Relaxed crystal structures

BaSrMn4N4 (P4/mmm), relaxed in r2SCAN:
{"group": "P4/mmm", "cell": {"a": 3.51, "c": 11.371}, "sites": [["Ba", "1a", 0, 0, 0], ["Sr", "1d", 0.5, 0.5, 0.5], ["Mn", "4i", 0, 0.5, 0.2558], ["N", "2h", 0.5, 0.5, 0.1584], ["N", "2g", 0, 0, 0.354]]}

BaMgMnN2 (P4/nmm), relaxed in r2SCAN:
{"group": "P4/nmm", "origin": 2, "cell": {"a": 3.62, "c": 11.572}, "sites": [["Ba", "2c", 0.25, 0.25, 0.7511], ["Mn", "2a", 0.75, 0.25, 0], ["Mg", "2b", 0.75, 0.25, 0.5], ["N", "2c", 0.25, 0.25, 0.0918], ["N", "2c", 0.25, 0.25, 0.4086]]}

BaZnMnN2 (P4/nmm), relaxed in r2SCAN:
{"group": "P4/nmm", "origin": 2, "cell": {"a": 3.552, "c": 11.558}, "sites": [["Ba", "2c", 0.25, 0.25, 0.7486], ["Mn", "2a", 0.75, 0.25, 0], ["Zn", "2b", 0.75, 0.25, 0.5], ["N", "2c", 0.25, 0.25, 0.0942], ["N", "2c", 0.25, 0.25, 0.4]]}

LiBaMn3N3 (P4/nmm), relaxed in r2SCAN:
{"group": "P4/nmm", "origin": 2, "cell": {"a": 3.527, "c": 16.606}, "sites": [["Ba", "2c", 0.25, 0.25, 0.8252], ["Li", "2b", 0.75, 0.25, 0.5], ["Mn", "2a", 0.75, 0.25, 0], ["Mn", "4f", 0.75, 0.25, 0.3494], ["N", "2c", 0.25, 0.25, 0.0662], ["N", "2c", 0.25, 0.25, 0.2838], ["N", "2c", 0.25, 0.25, 0.5804]]}
